Relaxed structures from a DFT study of N on O's site in amorphous In-Ga oxide (In:Ga = 1:5)

They can include metastable forms and reference structures, such as a clean host or a free molecule. Learned potentials proposed many of the starting structures, and made any amorphous part.

A periodic cell (Ga60In12NO107, charge +1), relaxed in r2SCAN:
180
Lattice="12.9808 0 0 0 12.9808 0 0 0 12.9808" pbc="T T T"
O 6.524 9.945 0.117
Ga 0.863 10.5 0.117
O 10.194 8.443 0.334
O 8.319 0.783 0.569
Ga 0.69 7.342 0.722
O 4.489 2.129 0.799
O 2.092 3.712 0.877
O 12.287 4.289 0.9
O 2.506 7.288 0.853
O 0.365 1.749 0.957
O 7.652 3.88 1.03
Ga 5.906 6.159 0.968
O 9.121 10.962 0.995
O 5.185 7.911 1.272
Ga 12.587 0.111 1.351
Ga 3.876 3.735 1.51
In 10.603 6.61 1.539
O 10.833 0.673 1.601
Ga 7.598 2.124 1.639
In 10.755 2.854 1.605
Ga 9.292 12.649 1.749
Ga 5.072 0.398 1.792
Ga 10.069 9.585 1.794
O 1.419 10.447 1.818
Ga 5.838 9.846 1.862
O 7.485 6.298 1.972
O 12.644 6.872 2.128
Ga 0.646 3.437 2.196
O 4.719 5.297 2.173
Ga 3.539 7.993 2.221
O 5.918 11.739 2.347
O 4.03 9.809 2.408
O 10.061 4.833 2.46
O 3.391 12.916 2.581
O 6.326 1.44 2.736
Ga 2.826 11.142 2.83
O 8.924 2.559 2.941
Ga 8.108 4.699 2.862
O 11.04 10.675 2.878
O 9.856 8.066 2.967
O 0.176 12.605 3.012
O 11.967 2.945 3.294
O 3.645 3.2 3.345
O 7.077 9.617 3.269
O 8.613 12.285 3.445
O 1.03 4.895 3.458
O 1.355 2.208 3.62
In 7.697 7.621 3.598
In 0.012 10.538 3.647
O 2.584 7.528 3.722
Ga 2.981 1.343 3.82
O 6.544 3.987 3.771
Ga 0.82 6.863 3.792
Ga 6.987 11.487 3.836
Ga 5.15 5.211 3.99
O 12.775 8.457 4.194
In 11.213 4.609 4.303
O 8.491 5.786 4.34
In 12.599 1.106 4.359
O 5.775 6.914 4.412
O 1.973 10.554 4.37
Ga 6.13 2.354 4.55
Ga 2.369 4.065 4.493
Ga 11.023 8.091 4.541
Ga 9.272 1.983 4.673
O 10.563 0.739 4.824
O 4.65 1.268 4.789
In 10.159 11.586 4.771
O 3.69 5.281 5.145
O 2.567 0.067 5.279
O 11.002 6.412 5.326
O 10.234 9.448 5.404
O 7.648 1.661 5.519
O 9.763 3.62 5.528
O 12.146 11.541 5.46
O 6.134 11.919 5.458
O 1.063 6.321 5.645
O 7.922 7.901 5.799
Ga 4.402 12.629 5.764
In 3.014 7.165 5.937
O 2.307 3.003 6.075
O 8.534 11.173 6.141
O 5.581 3.295 6.232
O 12.286 3.999 6.216
Ga 6.204 7.251 6.184
Ga 2.153 10.445 6.177
In 8.948 5.886 6.306
O 0.115 1.246 6.368
Ga 8.781 9.374 6.528
O 3.895 10.902 6.463
O 4.76 8.198 6.732
Ga 1.666 0.356 6.848
Ga 3.973 2.606 6.789
O 1.756 8.747 6.76
Ga 0.018 5.572 6.914
O 6.877 5.799 7.13
Ga 7.034 11.623 7.14
Ga 10.682 3.493 7.206
O 4.213 0.798 7.321
Ga 0.679 2.807 7.281
Ga 12.329 11.423 7.287
O 1.223 11.61 7.332
Ga 7.828 1.811 7.354
O 9.654 1.95 7.605
O 6.954 9.699 7.742
Ga 4.889 9.828 7.697
Ga 5.886 4.388 7.848
O 12.157 9.655 7.835
O 10.059 5.108 7.947
Ga 0.373 8.305 7.904
O 12.244 6.785 8.046
O 1.031 4.457 8.115
O 2.954 6.566 8.138
O 9.273 8.539 8.121
O 7.482 0.177 8.154
O 4.092 3.791 8.26
O 1.796 1.52 8.358
O 12.01 2.62 8.433
O 5.514 11.511 8.397
O 7.06 3.037 8.495
Ga 10.831 1.05 8.718
N 11.314 12.241 8.731
Ga 2.678 4.862 8.776
O 10.007 11.509 8.759
Ga 4.389 12.857 8.874
O 3.602 9.473 9.037
Ga 7.803 8.802 9.233
In 10.666 9.59 9.292
Ga 10.841 6.158 9.388
Ga 2.954 7.803 9.471
O 1.114 8.226 9.629
O 5.869 5.171 9.71
O 2.851 12.266 9.7
Ga 7.051 0.081 9.953
O 6.474 7.912 10.02
Ga 1.747 0.752 10.059
O 9.047 6.703 10.15
O 5.284 0.554 10.306
Ga 11.96 3.003 10.277
O 10.543 1.857 10.379
Ga 7.072 3.044 10.351
Ga 3.06 10.581 10.446
Ga 7.252 6.169 10.545
O 11.386 7.751 10.502
O 0.049 0.615 10.584
O 11.567 4.837 10.558
O 2.889 4.899 10.608
O 7.913 1.463 10.806
O 8.975 9.257 10.767
O 11.872 10.354 10.824
Ga 4.665 4.582 11.009
Ga 0.048 8.883 10.999
O 7.25 11.602 11.013
O 7.988 4.43 11.065
Ga 11.971 12.19 11.06
O 5.444 2.947 11.243
O 3.595 7.518 11.175
O 0.421 3.264 11.394
O 1.577 10.248 11.415
O 2.7 1.513 11.531
O 4.524 10.314 11.488
Ga 9.831 7.617 11.65
O 10.213 12.565 11.689
Ga 9.454 1.296 11.875
In 5.443 8.392 11.897
Ga 4.574 1.453 11.978
In 8.975 10.917 11.95
Ga 12.642 4.81 12.153
O 0.856 6.206 12.208
Ga 2.786 6.167 12.216
Ga 5.811 11.397 12.182
O 6.613 6.637 12.269
Ga 1.495 2.394 12.643
O 9.936 2.914 12.694
Ga 8.851 4.425 12.651
O 4.33 5.188 12.741
O 9.9 5.942 12.68
O 0.022 8.821 12.869
O 12.741 11.953 12.901
O 5.137 12.889 12.934

A periodic cell (Ga60In12NO107, charge +1), relaxed in HSE06:
180
Lattice="12.9808 0 0 0 12.9808 0 0 0 12.9808" pbc="T T T"
O 6.482 9.936 0.13
Ga 0.867 10.507 0.108
O 10.22 8.433 0.334
O 8.33 0.785 0.578
Ga 0.684 7.34 0.71
O 4.491 2.123 0.798
O 2.496 7.305 0.846
O 2.092 3.685 0.881
O 12.294 4.256 0.902
O 0.377 1.726 0.96
Ga 5.891 6.175 0.981
O 9.138 10.957 0.968
O 7.678 3.872 1.053
O 5.163 7.911 1.299
Ga 12.581 0.104 1.355
Ga 3.87 3.717 1.515
In 10.599 6.607 1.548
O 10.831 0.67 1.6
In 10.754 2.848 1.617
Ga 7.614 2.119 1.657
Ga 9.296 12.638 1.746
Ga 5.071 0.396 1.797
Ga 10.07 9.581 1.782
O 1.404 10.478 1.811
Ga 5.813 9.839 1.874
O 7.467 6.301 1.985
O 12.64 6.859 2.109
Ga 0.65 3.427 2.201
O 4.729 5.268 2.165
Ga 3.513 8.011 2.219
O 4.003 9.819 2.404
O 5.904 11.733 2.357
O 10.059 4.834 2.466
O 3.391 12.921 2.589
O 6.329 1.437 2.733
Ga 2.808 11.155 2.827
Ga 8.099 4.706 2.861
O 11.032 10.658 2.88
O 8.939 2.544 2.954
O 9.84 8.063 2.954
O 0.141 12.604 3.024
O 11.961 2.953 3.302
O 3.633 3.192 3.348
O 7.051 9.604 3.277
O 8.613 12.246 3.435
O 1.041 4.891 3.453
O 1.347 2.195 3.616
In 7.689 7.617 3.605
O 2.571 7.531 3.719
In 12.976 10.54 3.652
Ga 2.979 1.345 3.829
O 6.545 3.979 3.775
Ga 0.813 6.858 3.785
Ga 6.978 11.475 3.833
Ga 5.154 5.207 3.983
O 12.757 8.45 4.161
In 12.584 1.117 4.349
In 11.189 4.603 4.308
O 8.483 5.784 4.344
O 5.785 6.899 4.416
O 1.95 10.573 4.365
Ga 2.376 4.073 4.488
Ga 11.011 8.087 4.525
Ga 6.136 2.351 4.56
Ga 9.274 1.977 4.686
O 10.557 0.727 4.82
O 4.658 1.264 4.785
In 10.149 11.574 4.772
O 3.688 5.294 5.128
O 2.584 0.076 5.292
O 10.986 6.407 5.303
O 10.211 9.432 5.39
O 7.654 1.669 5.537
O 9.765 3.613 5.536
O 12.119 11.511 5.466
O 6.144 11.916 5.462
O 1.058 6.328 5.638
O 7.917 7.89 5.81
Ga 4.415 12.636 5.774
In 3.003 7.168 5.929
O 2.315 3.006 6.065
O 5.578 3.297 6.23
O 12.279 4.008 6.223
Ga 6.2 7.24 6.185
Ga 2.151 10.45 6.167
O 8.545 11.163 6.164
O 0.117 1.258 6.348
In 8.939 5.883 6.301
O 3.894 10.899 6.444
Ga 8.778 9.363 6.532
O 4.755 8.191 6.718
O 1.749 8.752 6.747
Ga 1.651 0.355 6.835
Ga 3.975 2.609 6.788
Ga 0.029 5.57 6.912
O 6.876 5.79 7.126
Ga 7.04 11.619 7.145
Ga 10.683 3.504 7.214
O 4.238 0.809 7.325
Ga 0.683 2.808 7.269
Ga 12.319 11.415 7.287
O 1.211 11.611 7.311
Ga 7.841 1.801 7.372
O 9.661 1.962 7.622
Ga 4.883 9.826 7.679
Ga 5.896 4.379 7.847
O 6.946 9.693 7.752
O 12.156 9.652 7.845
O 10.061 5.125 7.939
Ga 0.375 8.308 7.9
O 12.259 6.781 8.044
O 1.047 4.454 8.097
O 2.944 6.579 8.132
O 9.271 8.555 8.133
O 7.487 0.17 8.171
O 4.097 3.808 8.246
O 1.793 1.512 8.341
O 12.016 2.626 8.433
O 5.51 11.51 8.371
O 7.061 3.03 8.502
Ga 10.845 1.057 8.724
N 11.306 12.245 8.718
Ga 2.686 4.874 8.764
O 10.033 11.515 8.779
Ga 4.409 12.861 8.87
O 3.604 9.476 9.027
Ga 7.805 8.81 9.239
In 10.668 9.594 9.294
Ga 10.847 6.164 9.39
Ga 2.953 7.811 9.466
O 1.117 8.24 9.622
O 5.887 5.157 9.724
O 2.868 12.272 9.687
Ga 7.064 0.096 9.972
Ga 1.759 0.75 10.047
O 6.494 7.913 10.04
O 9.055 6.701 10.171
O 5.295 0.549 10.309
Ga 11.964 3.02 10.27
O 10.563 1.862 10.384
Ga 7.064 3.061 10.358
Ga 3.071 10.589 10.435
O 11.387 7.762 10.492
O 0.069 0.598 10.575
O 11.581 4.846 10.563
O 2.898 4.921 10.589
Ga 7.254 6.173 10.57
O 7.923 1.484 10.808
O 8.985 9.272 10.768
O 11.882 10.365 10.811
Ga 4.662 4.584 11.011
Ga 0.057 8.903 10.985
O 7.259 11.624 11.041
O 7.975 4.435 11.099
Ga 11.982 12.195 11.063
O 5.43 2.943 11.235
O 3.593 7.533 11.169
O 0.417 3.252 11.398
O 1.59 10.268 11.41
O 2.699 1.508 11.528
O 4.542 10.32 11.457
Ga 9.848 7.618 11.653
O 10.223 12.578 11.68
Ga 9.463 1.308 11.877
In 5.439 8.399 11.891
In 8.998 10.938 11.929
Ga 4.571 1.45 11.982
Ga 12.656 4.794 12.165
O 0.864 6.187 12.219
Ga 2.79 6.182 12.21
Ga 5.81 11.396 12.19
O 6.585 6.648 12.281
Ga 1.49 2.376 12.644
O 9.941 2.913 12.709
Ga 8.86 4.423 12.668
O 4.312 5.194 12.732
O 9.898 5.945 12.697
O 0.046 8.823 12.848
O 12.738 11.952 12.901
O 5.132 12.886 12.938

A periodic cell (Ga60In12NO107, net moment 1 μB), relaxed in r2SCAN:
180
Lattice="12.9808 0 0 0 12.9808 0 0 0 12.9808" pbc="T T T"
Ga 1.043 10.442 0.037
O 6.381 9.855 0.101
O 12.82 11.857 0.062
O 10.512 8.355 0.481
Ga 0.677 7.365 0.622
O 8.391 0.718 0.651
O 4.537 2.109 0.735
O 2.499 7.358 0.792
O 0.306 1.728 0.919
O 2.077 3.645 0.856
O 12.278 4.294 0.903
Ga 5.945 6.24 1.045
O 9.102 10.866 1.034
O 7.681 3.833 1.098
Ga 12.639 0.088 1.423
Ga 3.899 3.732 1.413
O 5.168 7.897 1.44
In 10.798 2.811 1.64
In 10.692 6.541 1.62
Ga 5.076 0.39 1.712
O 10.896 0.626 1.747
Ga 7.672 2.066 1.684
Ga 10.119 9.537 1.834
O 1.501 10.355 1.763
Ga 9.393 12.544 1.79
Ga 5.816 9.771 1.868
O 7.542 6.3 1.994
O 4.798 5.25 2.142
O 12.732 6.907 2.103
Ga 0.665 3.44 2.199
Ga 3.471 8.049 2.228
O 5.959 11.722 2.229
O 10.094 4.79 2.506
O 4.029 9.841 2.453
O 3.448 12.932 2.574
O 6.335 1.391 2.716
Ga 2.82 11.18 2.826
Ga 8.127 4.675 2.885
O 11.052 10.701 2.87
O 8.971 2.529 2.984
O 9.855 8.035 3.024
O 0.353 12.557 3.005
O 12 2.93 3.323
O 3.657 3.19 3.258
O 7.079 9.6 3.284
O 1.086 4.882 3.437
O 8.66 12.241 3.484
O 1.375 2.188 3.566
In 0.032 10.469 3.57
O 2.568 7.509 3.728
In 7.752 7.608 3.661
Ga 6.993 11.491 3.715
Ga 3.02 1.375 3.78
O 6.559 3.97 3.832
Ga 0.808 6.851 3.777
Ga 5.189 5.235 3.963
O 12.711 8.434 4.219
O 1.977 10.501 4.322
In 12.684 1.048 4.358
In 11.206 4.558 4.376
O 8.518 5.74 4.357
O 5.851 6.909 4.444
Ga 6.239 2.273 4.466
Ga 2.417 4.035 4.471
Ga 10.962 8.096 4.628
Ga 9.334 1.939 4.718
O 10.653 0.733 4.875
O 4.661 1.421 4.888
In 10.175 11.599 4.856
O 2.649 0.034 5.149
O 3.754 5.237 5.141
O 12.232 11.538 5.292
O 6.216 12.069 5.318
O 7.696 1.567 5.42
O 10.999 6.397 5.367
O 10.069 9.473 5.401
O 9.737 3.588 5.603
O 1.047 6.296 5.617
Ga 4.445 12.614 5.661
O 2.428 2.934 6.018
In 2.98 7.123 5.953
O 8.044 7.762 5.952
Ga 2.24 10.428 6.114
O 12.25 3.981 6.213
Ga 6.241 7.248 6.236
O 0.306 1.204 6.319
In 8.938 5.778 6.34
O 4.003 10.853 6.299
O 5.909 3.052 6.486
O 8.824 11.394 6.544
Ga 8.608 9.452 6.575
Ga 4.118 2.572 6.691
O 1.703 8.77 6.712
Ga 1.954 0.475 6.843
O 4.715 8.071 6.768
Ga 12.966 5.564 6.891
O 6.789 9.812 6.989
Ga 7.029 11.729 7.034
Ga 12.596 11.571 7.059
O 6.859 5.754 7.155
O 4.038 0.698 7.293
Ga 7.504 2.01 7.257
Ga 0.587 2.754 7.337
Ga 10.617 3.399 7.309
O 1.435 11.686 7.252
Ga 4.948 9.793 7.564
O 9.402 1.965 7.667
Ga 0.259 8.431 7.842
O 12.14 9.871 7.764
O 7.02 0.39 8.019
O 1.029 4.442 8.036
Ga 5.902 4.431 8.013
O 10.083 5.101 7.998
O 12.242 6.828 8.02
O 4.108 3.824 8.147
O 2.831 6.562 8.122
N 11.397 12.496 8.159
O 9.243 9.124 8.324
O 1.767 1.592 8.412
O 11.96 2.649 8.397
O 5.576 11.383 8.421
O 7.152 3.204 8.679
Ga 2.663 4.83 8.718
Ga 10.15 0.759 8.848
O 3.579 9.473 8.931
In 10.47 10.686 8.895
Ga 4.564 12.832 8.859
Ga 10.95 6.144 9.397
Ga 2.843 7.849 9.4
O 9.066 12.296 9.487
O 1.022 8.383 9.562
O 2.946 12.318 9.622
Ga 8.244 8.476 9.674
O 5.728 5.294 9.77
Ga 7.274 12.938 9.893
Ga 1.732 0.69 10.024
O 6.548 7.973 9.979
O 8.977 6.757 10.137
Ga 11.905 2.874 10.206
O 5.411 0.516 10.31
Ga 3.018 10.612 10.307
O 10.492 1.74 10.396
O 0.007 0.429 10.478
Ga 7.077 2.962 10.475
O 11.519 4.741 10.558
O 2.818 4.837 10.552
Ga 7.168 6.138 10.614
O 11.433 7.578 10.623
O 11.654 10.476 10.668
Ga 12.777 8.944 10.843
O 7.889 1.408 10.953
Ga 4.575 4.539 11.016
O 3.519 7.497 11.092
O 7.172 11.553 11.126
O 5.378 2.925 11.203
O 7.889 4.445 11.182
O 9.03 9.15 11.207
O 1.473 10.523 11.251
O 0.343 3.141 11.376
Ga 12.058 12.163 11.383
O 2.663 1.445 11.521
O 4.401 10.282 11.451
Ga 9.974 7.615 11.801
In 5.376 8.409 11.759
Ga 4.563 1.378 11.902
Ga 9.461 1.274 11.956
In 8.956 11.023 11.97
O 10.334 12.591 12.016
Ga 12.62 4.722 12.12
O 0.837 6.123 12.203
Ga 2.738 6.156 12.167
Ga 5.707 11.336 12.181
O 6.467 6.664 12.288
Ga 1.479 2.348 12.625
O 9.948 2.906 12.736
Ga 8.85 4.412 12.714
O 4.192 5.11 12.74
O 9.852 5.948 12.747
O 0.124 8.846 12.683
O 4.98 12.809 12.905

A periodic cell (Ga60In12NO107, net moment 1 μB), relaxed in HSE06:
180
Lattice="12.9808 0 0 0 12.9808 0 0 0 12.9808" pbc="T T T"
Ga 1.032 10.442 0.032
O 6.321 9.833 0.108
O 12.809 11.852 0.059
O 10.51 8.349 0.487
Ga 0.681 7.365 0.618
O 8.397 0.725 0.661
O 4.549 2.101 0.727
O 2.502 7.38 0.783
O 0.315 1.698 0.92
O 2.077 3.61 0.861
O 12.294 4.254 0.905
O 9.11 10.867 1.027
O 7.712 3.833 1.124
Ga 5.967 6.276 1.078
Ga 12.63 0.075 1.426
Ga 3.902 3.724 1.392
O 5.18 7.891 1.548
In 10.679 6.552 1.635
Ga 5.077 0.388 1.715
O 10.891 0.626 1.737
Ga 7.689 2.069 1.7
In 10.806 2.808 1.652
Ga 10.117 9.537 1.832
O 1.476 10.389 1.759
Ga 9.391 12.543 1.793
Ga 5.796 9.767 1.887
O 7.567 6.31 2.004
O 4.837 5.221 2.115
O 12.728 6.887 2.083
Ga 0.675 3.438 2.203
Ga 3.455 8.067 2.233
O 5.954 11.719 2.24
O 3.998 9.861 2.426
O 10.106 4.796 2.514
O 3.45 12.943 2.582
O 6.343 1.393 2.711
Ga 2.801 11.199 2.815
Ga 8.136 4.68 2.896
O 11.048 10.691 2.871
O 8.989 2.524 2.997
O 9.844 8.041 3.022
O 0.316 12.563 3.022
O 3.659 3.193 3.245
O 11.998 2.942 3.334
O 7.067 9.597 3.295
O 1.102 4.883 3.43
O 8.661 12.219 3.482
O 1.375 2.186 3.557
In 0.019 10.475 3.576
O 2.55 7.525 3.724
In 7.75 7.609 3.672
Ga 6.99 11.484 3.72
Ga 3.025 1.39 3.787
O 6.569 3.966 3.841
Ga 0.801 6.849 3.765
Ga 5.195 5.227 3.943
O 12.693 8.431 4.184
In 12.678 1.074 4.349
O 1.96 10.527 4.313
In 11.182 4.555 4.387
O 8.525 5.742 4.367
O 5.874 6.885 4.446
Ga 6.256 2.265 4.465
Ga 2.434 4.043 4.457
Ga 10.954 8.099 4.624
Ga 9.343 1.933 4.73
O 10.657 0.722 4.866
O 4.674 1.428 4.889
In 10.168 11.59 4.857
O 3.753 5.261 5.109
O 2.664 0.05 5.155
O 12.206 11.498 5.303
O 6.212 12.068 5.319
O 7.706 1.567 5.428
O 10.993 6.399 5.355
O 10.053 9.462 5.403
O 9.737 3.582 5.614
O 1.041 6.312 5.605
Ga 4.449 12.625 5.668
In 2.97 7.133 5.935
O 2.46 2.932 5.99
O 8.037 7.757 5.964
Ga 2.234 10.441 6.1
O 12.233 3.992 6.22
Ga 6.236 7.233 6.234
O 0.309 1.226 6.3
In 8.935 5.792 6.344
O 3.994 10.858 6.285
O 5.929 3.04 6.502
O 8.814 11.386 6.533
Ga 8.599 9.45 6.583
Ga 4.135 2.571 6.682
O 4.709 8.07 6.74
O 1.693 8.784 6.698
Ga 1.947 0.486 6.83
Ga 12.976 5.563 6.875
O 6.781 9.811 6.983
Ga 7.026 11.725 7.032
Ga 12.588 11.553 7.057
O 6.863 5.75 7.158
O 1.422 11.699 7.229
O 4.048 0.707 7.296
Ga 7.505 2.002 7.269
Ga 0.572 2.753 7.344
Ga 10.611 3.415 7.32
Ga 4.939 9.794 7.54
O 9.405 1.974 7.682
Ga 0.264 8.434 7.838
O 12.138 9.867 7.781
O 7.033 0.38 8.031
O 1.05 4.438 7.998
Ga 5.919 4.426 8.021
O 10.086 5.124 8
O 12.266 6.82 8.018
O 4.121 3.844 8.12
O 2.822 6.578 8.101
N 11.381 12.492 8.144
O 9.225 9.145 8.341
O 1.756 1.586 8.402
O 11.958 2.672 8.407
O 5.568 11.384 8.395
O 7.158 3.199 8.695
Ga 2.676 4.843 8.685
Ga 10.143 0.76 8.857
O 3.575 9.471 8.918
In 10.467 10.69 8.898
Ga 4.573 12.832 8.856
Ga 10.992 6.138 9.396
Ga 2.837 7.853 9.388
O 9.072 12.295 9.495
O 1.019 8.387 9.557
O 2.95 12.321 9.608
Ga 8.258 8.467 9.697
O 5.738 5.281 9.787
Ga 7.282 12.941 9.909
Ga 1.736 0.686 10.017
O 6.559 7.97 9.993
Ga 11.906 2.876 10.215
O 8.963 6.756 10.181
O 5.416 0.496 10.316
Ga 3.02 10.617 10.291
O 10.505 1.733 10.404
O 0.021 0.409 10.476
Ga 7.07 2.97 10.489
O 2.819 4.861 10.511
O 11.54 4.742 10.568
Ga 7.155 6.139 10.649
O 11.429 7.578 10.615
O 11.664 10.482 10.652
Ga 12.776 8.947 10.836
O 7.898 1.419 10.953
Ga 4.556 4.523 11.006
O 3.514 7.506 11.08
O 5.358 2.91 11.181
O 7.864 4.446 11.227
O 9.045 9.156 11.217
O 7.186 11.569 11.161
O 1.494 10.514 11.258
O 0.345 3.126 11.381
O 4.426 10.294 11.399
Ga 12.057 12.165 11.382
O 2.661 1.435 11.519
In 5.366 8.424 11.715
Ga 9.979 7.605 11.806
Ga 4.559 1.366 11.904
Ga 9.464 1.274 11.965
In 8.968 11.024 11.972
O 10.331 12.588 12.007
Ga 12.643 4.704 12.134
O 0.846 6.111 12.216
Ga 2.739 6.164 12.153
Ga 5.705 11.333 12.188
O 6.41 6.68 12.304
Ga 1.475 2.321 12.632
Ga 8.865 4.407 12.731
O 4.141 5.076 12.722
O 0.129 8.84 12.67
O 9.952 2.9 12.751
O 9.86 5.946 12.766
O 4.973 12.8 12.911

A periodic cell (Ga60In12NO107, charge -1), relaxed in r2SCAN:
180
Lattice="12.9808 0 0 0 12.9808 0 0 0 12.9808" pbc="T T T"
O 6.225 9.77 0.136
O 10.612 8.317 0.44
O 8.412 0.797 0.62
Ga 0.721 7.454 0.597
O 4.6 2.121 0.767
O 2.541 7.378 0.784
O 0.323 1.728 0.891
O 2.098 3.619 0.876
O 12.268 4.312 0.892
Ga 5.848 6.192 0.943
O 9.18 10.85 0.917
O 7.657 3.796 1.033
Ga 12.585 0.079 1.327
Ga 3.885 3.672 1.504
In 10.72 2.807 1.61
In 10.726 6.505 1.582
O 5.203 7.818 1.618
O 10.853 0.62 1.679
Ga 7.601 2.052 1.681
O 1.441 10.387 1.731
Ga 9.338 12.529 1.698
Ga 5.032 0.374 1.766
Ga 10.138 9.518 1.763
O 7.462 6.237 1.912
Ga 5.764 9.704 1.914
O 4.703 5.231 2.145
O 12.766 6.947 2.06
Ga 0.63 3.356 2.172
O 5.913 11.692 2.233
Ga 3.479 7.999 2.264
O 10.108 4.783 2.5
O 3.975 9.812 2.461
O 3.386 12.917 2.603
O 6.327 1.347 2.759
Ga 8.096 4.65 2.821
Ga 2.775 11.159 2.795
O 9.81 8.005 2.937
O 11.025 10.658 2.871
O 0.281 12.565 2.937
O 8.905 2.57 2.976
O 11.961 2.85 3.268
O 3.596 3.168 3.328
O 7.041 9.588 3.304
O 8.636 12.206 3.419
O 0.909 4.846 3.475
O 1.33 2.161 3.608
In 7.668 7.565 3.565
In 12.972 10.498 3.567
O 6.499 3.948 3.724
O 2.513 7.519 3.735
Ga 6.964 11.488 3.719
Ga 2.973 1.335 3.829
Ga 0.76 6.886 3.776
Ga 5.14 5.211 3.965
O 12.672 8.446 4.201
In 11.363 4.568 4.301
O 8.426 5.722 4.287
O 1.928 10.535 4.315
In 12.611 0.976 4.354
Ga 2.326 4.054 4.466
O 5.793 6.881 4.451
Ga 10.908 8.093 4.539
Ga 6.155 2.345 4.559
Ga 9.3 2.014 4.701
O 4.655 1.304 4.803
In 10.135 11.585 4.826
O 10.557 0.742 4.855
O 3.646 5.272 5.088
O 2.619 0.045 5.248
O 10.966 6.391 5.27
O 10.022 9.459 5.313
O 12.199 11.631 5.301
O 6.276 12.039 5.378
O 7.675 1.72 5.534
O 9.821 3.653 5.522
O 1.026 6.308 5.618
Ga 4.479 12.622 5.713
In 2.957 7.145 5.943
O 8.023 7.742 5.856
O 2.313 2.995 6.052
Ga 2.207 10.445 6.107
O 5.598 3.303 6.238
O 12.322 4.026 6.223
In 8.946 5.783 6.237
Ga 6.238 7.243 6.223
O 0.209 1.214 6.337
O 3.987 10.848 6.263
Ga 8.629 9.366 6.561
O 8.88 11.309 6.599
O 1.677 8.781 6.702
Ga 3.989 2.612 6.754
O 4.7 8.061 6.755
Ga 1.823 0.406 6.867
Ga 0.044 5.608 6.962
O 6.888 5.754 7.135
O 6.81 9.733 7.06
Ga 7.086 11.641 7.104
Ga 12.481 11.605 7.121
Ga 10.703 3.521 7.217
O 4.198 0.78 7.295
Ga 0.683 2.801 7.263
O 1.356 11.637 7.267
Ga 7.802 1.829 7.385
Ga 4.937 9.791 7.541
O 9.63 2.015 7.626
O 12.023 9.849 7.636
Ga 0.202 8.493 7.817
Ga 5.87 4.397 7.866
O 10.09 5.135 7.939
O 12.231 6.858 8.035
O 7.295 0.251 8.132
O 1.024 4.455 8.122
O 2.761 6.607 8.148
O 4.06 3.819 8.219
O 9.357 8.905 8.24
O 1.795 1.575 8.363
O 12.027 2.654 8.4
O 5.565 11.416 8.351
O 7.055 3.082 8.515
N 11.504 12.406 8.481
Ga 10.85 1.074 8.669
Ga 2.664 4.888 8.787
In 10.329 10.725 8.755
O 3.541 9.52 8.875
Ga 4.642 12.901 8.857
Ga 10.863 6.189 9.378
Ga 2.762 7.938 9.39
O 3.001 12.383 9.532
O 0.954 8.502 9.555
Ga 8.274 8.505 9.622
O 5.766 5.22 9.689
O 8.549 11.291 9.692
O 6.569 7.928 9.814
Ga 1.802 0.715 10.027
Ga 7.325 12.757 10.032
O 8.987 6.711 10.062
Ga 11.99 3.021 10.248
O 5.492 0.49 10.343
Ga 3.136 10.7 10.281
O 10.624 1.841 10.359
Ga 7.075 2.901 10.351
Ga 7.185 6.119 10.511
O 11.558 4.832 10.555
O 2.88 4.892 10.609
O 11.356 7.559 10.646
O 11.574 10.434 10.647
O 0.157 0.602 10.716
O 8.05 1.407 10.704
Ga 12.634 8.908 10.826
Ga 4.65 4.538 11.01
O 7.895 4.39 11.07
O 3.513 7.608 11.061
O 4.707 10.39 11.145
O 5.427 2.902 11.206
Ga 12.057 12.19 11.162
O 8.792 8.967 11.348
O 1.673 10.771 11.305
O 0.446 3.286 11.369
O 2.74 1.538 11.483
In 5.466 8.451 11.572
Ga 9.89 7.557 11.826
In 9.04 10.951 11.804
O 7.265 12.01 11.752
O 10.326 12.622 11.783
Ga 9.504 1.298 11.861
Ga 4.594 1.361 11.934
Ga 12.665 4.813 12.144
Ga 2.808 6.23 12.148
O 0.886 6.195 12.19
O 6.497 6.697 12.197
Ga 5.709 11.364 12.341
Ga 1.488 2.347 12.586
Ga 8.799 4.374 12.642
O 0.221 8.904 12.591
O 9.967 2.925 12.671
O 4.319 5.229 12.707
O 9.783 5.917 12.749
O 12.701 11.851 12.945
Ga 1.032 10.547 12.966
O 4.736 12.757 12.972
